Relaxed crystal structures

Y2ThIr9 (R-3m), relaxed in r2SCAN:
{"group": "R-3m", "cell": {"a": 5.302, "c": 26.254}, "sites": [["Y", "6c", 0, 0, 0.1403], ["Th", "3a", 0, 0, 0], ["Ir", "3b", 0, 0, 0.5], ["Ir", "6c", 0, 0, 0.3329], ["Ir", "18h", 0.1662, 0.8338, 0.4158]]}

Y4Ir5 (P63/mmc), relaxed in r2SCAN:
{"group": "P6_3/mmc", "cell": {"a": 5.202, "c": 16.248}, "sites": [["Y", "4e", 0, 0, 0.1472], ["Y", "4f", "1/3", "2/3", 0.5578], ["Ir", "4f", "1/3", "2/3", 0.1145], ["Ir", "6h", 0.5038, 0.0076, 0.25]]}

YTh5 (P-3m1), relaxed in r2SCAN:
{"group": "P-3m1", "cell": {"a": 3.574, "c": 35.05}, "sites": [["Y", "2d", "1/3", "2/3", 0.0431], ["Th", "2c", 0, 0, 0.1267], ["Th", "2d", "2/3", "1/3", 0.2089], ["Th", "2d", "1/3", "2/3", 0.2922], ["Th", "2c", 0, 0, 0.3753], ["Th", "2d", "2/3", "1/3", 0.4585]]}

YTh5 (P-3m1), relaxed in LDA:
{"group": "P-3m1", "cell": {"a": 3.477, "c": 33.935}, "sites": [["Y", "2d", "1/3", "2/3", 0.0427], ["Th", "2c", 0, 0, 0.1256], ["Th", "2d", "2/3", "1/3", 0.2081], ["Th", "2d", "1/3", "2/3", 0.2917], ["Th", "2c", 0, 0, 0.375], ["Th", "2d", "2/3", "1/3", 0.4583]]}

Y7Ir6 (I4/mmm), relaxed in r2SCAN:
{"group": "I4/mmm", "cell": {"a": 3.39, "c": 48.214}, "sites": [["Y", "2a", 0, 0, 0], ["Y", "4e", 0, 0, 0.0716], ["Y", "4e", 0, 0, 0.1434], ["Y", "4e", 0, 0, 0.2148], ["Ir", "4e", 0, 0, 0.4641], ["Ir", "4e", 0, 0, 0.392], ["Ir", "4e", 0, 0, 0.3188]]}

Y7Ir6 (P4/mmm), relaxed in r2SCAN:
{"group": "P4/mmm", "cell": {"a": 3.383, "c": 24.516}, "sites": [["Y", "1a", 0, 0, 0], ["Y", "2g", 0, 0, 0.1415], ["Y", "2g", 0, 0, 0.2832], ["Y", "2g", 0, 0, 0.423], ["Ir", "2h", 0.5, 0.5, 0.071], ["Ir", "2h", 0.5, 0.5, 0.2131], ["Ir", "2h", 0.5, 0.5, 0.3575]]}

Y5Th2Ir6 (I4/mmm), relaxed in r2SCAN:
{"group": "I4/mmm", "cell": {"a": 3.471, "c": 47.229}, "sites": [["Y", "2a", 0, 0, 0], ["Y", "4e", 0, 0, 0.0709], ["Y", "4e", 0, 0, 0.1416], ["Th", "4e", 0, 0, 0.2149], ["Ir", "4e", 0, 0, 0.4644], ["Ir", "4e", 0, 0, 0.3927], ["Ir", "4e", 0, 0, 0.3186]]}

Y7Ir6 (I4/mmm), no spin, relaxed in r2SCAN:
{"group": "I4/mmm", "cell": {"a": 3.39, "c": 48.214}, "sites": [["Y", "2a", 0, 0, 0], ["Y", "4e", 0, 0, 0.0716], ["Y", "4e", 0, 0, 0.1434], ["Y", "4e", 0, 0, 0.2148], ["Ir", "4e", 0, 0, 0.4641], ["Ir", "4e", 0, 0, 0.392], ["Ir", "4e", 0, 0, 0.3188]]}

Y6ThIr6 (I4mm), relaxed in r2SCAN:
{"group": "I4mm", "cell": {"a": 3.432, "c": 47.751}, "sites": [["Y", "2a", 0, 0, 0], ["Y", "2a", 0, 0, 0.0712], ["Y", "2a", 0, 0, 0.1424], ["Th", "2a", 0, 0, 0.216], ["Y", "2a", 0, 0, 0.9287], ["Y", "2a", 0, 0, 0.8573], ["Y", "2a", 0, 0, 0.7864], ["Ir", "2a", 0, 0, 0.5359], ["Ir", "2a", 0, 0, 0.6077], ["Ir", "2a", 0, 0, 0.6818], ["Ir", "2a", 0, 0, 0.4644], ["Ir", "2a", 0, 0, 0.3927], ["Ir", "2a", 0, 0, 0.32]]}

Y7Ir6 (R-3m), relaxed in r2SCAN:
{"group": "R-3m", "cell": {"a": 4.814, "c": 41.338}, "sites": [["Y", "6c", 0, 0, 0.0705], ["Y", "6c", 0, 0, 0.2144], ["Y", "6c", 0, 0, 0.3567], ["Y", "3b", 0, 0, 0.5], ["Ir", "6c", 0, 0, 0.1424], ["Ir", "6c", 0, 0, 0.286], ["Ir", "6c", 0, 0, 0.4282]]}

Y7Ir6 (R-3m), no spin, relaxed in r2SCAN:
{"group": "R-3m", "cell": {"a": 4.794, "c": 41.042}, "sites": [["Y", "3a", 0, 0, 0], ["Y", "6c", 0, 0, 0.3821], ["Y", "6c", 0, 0, 0.2373], ["Y", "6c", 0, 0, 0.144], ["Ir", "6c", 0, 0, 0.3092], ["Ir", "6c", 0, 0, 0.0733], ["Ir", "6c", 0, 0, 0.4545]]}

Y23Ir20 (P-3m1), relaxed in r2SCAN:
{"group": "P-3m1", "cell": {"a": 4.808, "c": 45.198}, "sites": [["Y", "1a", 0, 0, 0], ["Y", "2d", "2/3", "1/3", 0.0439], ["Y", "2d", "1/3", "2/3", 0.0877], ["Y", "2c", 0, 0, 0.1319], ["Y", "2d", "2/3", "1/3", 0.1752], ["Y", "2d", "1/3", "2/3", 0.2179], ["Y", "2c", 0, 0, 0.2611], ["Y", "2d", "2/3", "1/3", 0.3053], ["Y", "2d", "1/3", "2/3", 0.3491], ["Y", "2c", 0, 0, 0.3933], ["Y", "2d", "2/3", "1/3", 0.4361], ["Y", "2d", "1/3", "2/3", 0.4796], ["Ir", "2d", "1/3", "2/3", 0.0219], ["Ir", "2c", 0, 0, 0.066], ["Ir", "2d", "2/3", "1/3", 0.1096], ["Ir", "2d", "1/3", "2/3", 0.1533], ["Ir", "2d", "2/3", "1/3", 0.2398], ["Ir", "2d", "1/3", "2/3", 0.2834], ["Ir", "2c", 0, 0, 0.327], ["Ir", "2d", "2/3", "1/3", 0.371], ["Ir", "2d", "1/3", "2/3", 0.4156], ["Ir", "2c", 0, 0, 0.4591]]}

Y23Ir20 (R-3m), relaxed in r2SCAN:
{"group": "R-3m", "cell": {"a": 4.815, "c": 135.912}, "sites": [["Y", "3a", 0, 0, 0], ["Y", "6c", 0, 0, 0.3479], ["Y", "6c", 0, 0, 0.3042], ["Y", "6c", 0, 0, 0.0438], ["Y", "6c", 0, 0, 0.3915], ["Y", "6c", 0, 0, 0.261], ["Y", "6c", 0, 0, 0.0867], ["Y", "6c", 0, 0, 0.4348], ["Y", "6c", 0, 0, 0.2174], ["Y", "6c", 0, 0, 0.1305], ["Y", "6c", 0, 0, 0.4785], ["Y", "6c", 0, 0, 0.1738], ["Ir", "6c", 0, 0, 0.3261], ["Ir", "6c", 0, 0, 0.0219], ["Ir", "6c", 0, 0, 0.3698], ["Ir", "6c", 0, 0, 0.2824], ["Ir", "6c", 0, 0, 0.413], ["Ir", "6c", 0, 0, 0.2392], ["Ir", "6c", 0, 0, 0.1086], ["Ir", "6c", 0, 0, 0.4567], ["Ir", "6c", 0, 0, 0.1955], ["Ir", "6c", 0, 0, 0.1523]]}

Y23Ir20 (P-1), relaxed in r2SCAN:
{"group": "P-1", "cell": {"a": 10.824, "b": 10.835, "c": 10.199, "alpha": 83.34, "beta": 57.99, "gamma": 107.37}, "sites": [["Y", "1h", 0.5, 0.5, 0.5], ["Y", "2i", 0.8046, 0.5873, 0.5442], ["Y", "2i", 0.1098, 0.6741, 0.5865], ["Y", "2i", 0.4121, 0.7594, 0.6319], ["Y", "2i", 0.7166, 0.8468, 0.6753], ["Y", "2i", 0.0216, 0.9342, 0.7187], ["Y", "2i", 0.3249, 0.0223, 0.7623], ["Y", "2i", 0.6296, 0.1085, 0.8046], ["Y", "2i", 0.934, 0.1937, 0.8492], ["Y", "2i", 0.2412, 0.2862, 0.892], ["Y", "2i", 0.5437, 0.3724, 0.9354], ["Y", "2i", 0.8458, 0.4564, 0.9797], ["Ir", "2i", 0.3049, 0.0892, 0.0432], ["Ir", "2i", 0.6099, 0.1757, 0.0857], ["Ir", "2i", 0.9122, 0.2607, 0.13], ["Ir", "2i", 0.2158, 0.347, 0.1754], ["Ir", "2i", 0.8271, 0.5236, 0.2603], ["Ir", "2i", 0.1296, 0.6099, 0.3044], ["Ir", "2i", 0.4355, 0.6939, 0.3461], ["Ir", "2i", 0.7386, 0.7819, 0.3916], ["Ir", "2i", 0.0459, 0.8729, 0.4341], ["Ir", "2i", 0.351, 0.9574, 0.4777]]}

Y23Ir20 (P-3m1), relaxed in LDA:
{"group": "P-3m1", "cell": {"a": 4.723, "c": 44.5}, "sites": [["Y", "1a", 0, 0, 0], ["Y", "2d", "2/3", "1/3", 0.0439], ["Y", "2d", "1/3", "2/3", 0.0875], ["Y", "2c", 0, 0, 0.1319], ["Y", "2d", "2/3", "1/3", 0.1745], ["Y", "2d", "1/3", "2/3", 0.2167], ["Y", "2d", "2/3", "1/3", 0.2601], ["Y", "2c", 0, 0, 0.3036], ["Y", "2d", "1/3", "2/3", 0.3476], ["Y", "2d", "2/3", "1/3", 0.3913], ["Y", "2c", 0, 0, 0.4356], ["Y", "2d", "1/3", "2/3", 0.4787], ["Ir", "2d", "1/3", "2/3", 0.0218], ["Ir", "2c", 0, 0, 0.0659], ["Ir", "2d", "2/3", "1/3", 0.1101], ["Ir", "2d", "1/3", "2/3", 0.1523], ["Ir", "2c", 0, 0, 0.2388], ["Ir", "2d", "1/3", "2/3", 0.2819], ["Ir", "2d", "2/3", "1/3", 0.3257], ["Ir", "2c", 0, 0, 0.3699], ["Ir", "2d", "1/3", "2/3", 0.4134], ["Ir", "2d", "2/3", "1/3", 0.4567]]}
